Relaxed point defects in Ga2AlTe3 (C2/m)

Each is one defect in a periodic cell, named by the atoms that it adds and removes. Nearby atoms may have rearranged, and its site needn't be the most stable one. Unless it was free, the lattice is the bulk crystal's, which may come from another functional.

One Ga vacancy (Al10Ga19Te30), relaxed in r2SCAN+rVV10:
59
Lattice="-3.3755 0 10.0872 2.1268 -10.2281 20.4717 2.1268 10.2281 20.4717" pbc="T T T"
Te -0.226 0 3.273
Te -0.827 -2.069 10.583
Te -0.827 2.069 10.583
Ga -2.513 0 10.923
Al 0.033 -2 13.089
Al 0.033 2 13.089
Ga -2.13 -2.035 14.308
Ga -2.13 2.035 14.308
Ga 0.929 -4.157 16.236
Ga 0.929 4.157 16.236
Te -2.406 -1.828 16.919
Te -2.406 1.828 16.919
Al -0.259 0 17.331
Al -1.249 -4.147 17.361
Al -1.249 4.147 17.361
Ga 1.276 -6.124 19.603
Ga 1.218 -2.074 19.639
Ga 1.218 2.074 19.639
Ga 1.276 6.124 19.603
Te -0.499 -4.134 19.907
Te -0.499 4.134 19.907
Te -0.461 0 19.99
Te -1.798 -4.109 23.722
Te -1.813 0 23.744
Te -1.798 4.109 23.722
Te 1.841 -6.169 23.813
Te 1.757 -2.049 23.768
Te 1.757 2.049 23.768
Te 1.841 6.169 23.813
Te -1.462 -1.818 27.189
Te -1.462 1.818 27.189
Te -0.894 -6.128 27.299
Te 2.574 -4.064 27.343
Te 2.647 0 27.335
Te 2.574 4.064 27.343
Te -0.894 6.128 27.299
Te 1.289 -4.098 31.17
Te 1.248 0 31.15
Te 1.289 4.098 31.17
Ga -0.447 -2.072 31.445
Ga -0.447 2.072 31.445
Ga -0.434 -6.148 31.458
Ga -0.434 6.148 31.458
Al 2.06 -4.09 33.695
Al 2.04 0 33.68
Al 2.06 4.09 33.695
Ga -0.142 -4.071 34.835
Ga -0.162 0 34.807
Ga -0.142 4.071 34.835
Ga 3.121 -2.067 36.71
Ga 3.121 2.067 36.71
Al 0.907 -2.058 37.828
Al 0.907 2.058 37.828
Ga 3.427 0 40.037
Te 1.698 -2.037 40.352
Te 1.698 2.037 40.352
Te 0.32 -2.038 44.177
Te 0.32 2.038 44.177
Te 1.202 0 47.717

Sb in place of one Te atom (Al8Ga16SbTe23, charge -1), relaxed in r2SCAN+rVV10:
48
Lattice="-8.8779 -6.1368 -0.2974 -3.3755 4.0912 10.0872 -5.5024 6.1368 -10.3846" pbc="T T T"
Te -11.831 2.029 -10.078
Ga -13.61 -0.012 -9.652
Al -11.139 2.043 -7.518
Te -9.431 4.072 -7.182
Sb -6.027 6.116 -7.05
Ga -13.364 1.926 -6.451
Ga -4.475 4.195 -6.161
Ga -10.01 -0.006 -4.572
Ga -9.976 4.099 -4.563
Te -13.826 2.051 -3.78
Te -8.531 -2.033 -3.612
Te -8.534 2.044 -3.606
Te -8.505 6.15 -3.605
Te -4.943 -0.011 -3.513
Te -4.943 4.069 -3.491
Al -12.199 -0.002 -3.427
Al -12.173 4.079 -3.437
Al -3.297 2.047 -3.132
Ga -9.687 -2.051 -1.196
Ga -9.69 2.047 -1.194
Ga -9.679 6.144 -1.195
Te -11.413 -0.009 -0.9
Te -11.412 4.089 -0.905
Te -2.522 2.024 -0.613
Te -15.201 2.067 0.018
Te -6.311 -0.001 0.296
Te -6.32 4.101 0.302
Ga -8.033 -2.071 0.597
Ga -8.034 2.039 0.601
Ga -8.034 6.158 0.605
Al -14.5 2.039 2.571
Al -5.541 -0.001 2.825
Al -5.561 4.103 2.831
Te -12.795 0.021 2.903
Te -12.822 4.097 2.908
Te -9.205 -2.039 2.994
Te -9.203 2.036 3.005
Te -9.222 6.109 2.995
Te -3.912 2.068 3.19
Ga -7.742 -0.012 3.942
Ga -7.756 4.106 3.952
Ga -13.363 -0.006 5.518
Ga -4.463 2.05 5.815
Te -11.876 -2.032 6.444
Te -8.306 -0.004 6.567
Al -6.66 2.048 6.949
Ga -4.108 4.094 9.192
Te -5.9 2.047 9.469

Sb in place of one Te atom (Al8Ga16SbTe23, charge +1), relaxed in r2SCAN+rVV10:
48
Lattice="-8.8779 -6.1368 -0.2974 -3.3755 4.0912 10.0872 -5.5024 6.1368 -10.3846" pbc="T T T"
Ga -13.615 0.031 -9.764
Al -11.161 2.083 -7.579
Te -9.425 4.073 -7.176
Sb -5.839 6.135 -7.048
Ga -13.38 2.037 -6.387
Ga -4.569 4.047 -6.085
Ga -9.973 4.094 -4.556
Ga -10.032 -0.007 -4.51
Te -13.84 2.063 -3.766
Te -8.531 -2.02 -3.577
Te -8.531 2.037 -3.62
Te -8.494 6.139 -3.611
Te -4.917 -0.039 -3.54
Te -4.958 4.052 -3.472
Al -12.221 0.001 -3.376
Al -12.168 4.088 -3.409
Al -3.304 2.015 -3.081
Ga -9.73 -2.028 -1.179
Ga -9.688 2.053 -1.204
Ga -9.678 6.128 -1.203
Te -11.434 0.014 -0.857
Te -11.405 4.089 -0.883
Te -11.395 8.164 -0.893
Te -2.551 2.031 -0.564
Te -15.231 2.098 -0.045
Te -6.351 -4.066 0.267
Te -6.29 0.011 0.264
Te -6.282 4.095 0.271
Ga -8.048 -2.021 0.575
Ga -8.017 2.038 0.565
Ga -8.005 6.133 0.557
Al -14.587 2.096 2.489
Al -5.517 0.014 2.791
Al -5.518 4.071 2.791
Te -12.936 4.102 2.941
Te -9.203 -2.001 3.008
Te -12.908 0.067 2.956
Te -9.214 2.014 2.974
Te -9.181 6.04 2.985
Te -3.831 2.033 3.22
Ga -7.713 0.017 3.946
Ga -7.721 4.001 3.944
Ga -13.363 0.019 5.588
Ga -4.433 2.057 5.831
Te -11.87 -2.015 6.466
Te -8.291 0 6.554
Al -6.635 2.024 6.97
Ga -4.179 4.102 9.166

Sb in place of one Te atom (Al8Ga16SbTe23, atomic moments summing to 0.5 μB), relaxed in r2SCAN+rVV10:
48
Lattice="-8.8779 -6.1368 -0.2974 -3.3755 4.0912 10.0872 -5.5024 6.1368 -10.3846" pbc="T T T"
Te -11.848 2.057 -10.094
Ga -13.608 0.011 -9.724
Al -11.152 2.068 -7.55
Te -9.426 4.073 -7.179
Sb -5.892 6.125 -7.042
Ga -13.369 2.011 -6.411
Ga -4.518 4.083 -6.105
Ga -9.975 4.095 -4.559
Ga -10.034 -0.004 -4.538
Te -13.837 2.062 -3.771
Te -8.54 -2.022 -3.595
Te -8.536 2.037 -3.613
Te -8.501 6.145 -3.61
Te -4.936 -0.029 -3.52
Te -4.964 4.056 -3.471
Al -12.222 -0.002 -3.399
Al -12.171 4.089 -3.425
Al -3.306 2.029 -3.112
Ga -9.711 -2.033 -1.188
Ga -9.689 2.051 -1.199
Ga -9.677 6.137 -1.201
Te -11.428 0.007 -0.877
Te -11.408 4.092 -0.896
Te -2.537 2.031 -0.595
Te -15.22 2.08 -0.01
Te -6.299 0.007 0.281
Te -6.298 4.1 0.293
Ga -8.047 -2.037 0.589
Ga -8.024 2.041 0.579
Ga -8.022 6.14 0.581
Al -14.547 2.073 2.53
Al -5.524 0.01 2.808
Al -5.537 4.083 2.819
Te -12.858 0.05 2.926
Te -12.888 4.104 2.926
Te -9.209 -2.006 3.005
Te -9.205 2.019 2.985
Te -9.2 6.06 2.992
Te -3.86 2.049 3.206
Ga -7.718 0.008 3.948
Ga -7.736 4.037 3.958
Ga -13.369 0.008 5.549
Ga -4.451 2.056 5.822
Te -11.876 -2.019 6.454
Te -8.301 0.001 6.561
Al -6.647 2.038 6.956
Ga -4.147 4.102 9.172
Te -5.891 2.04 9.476
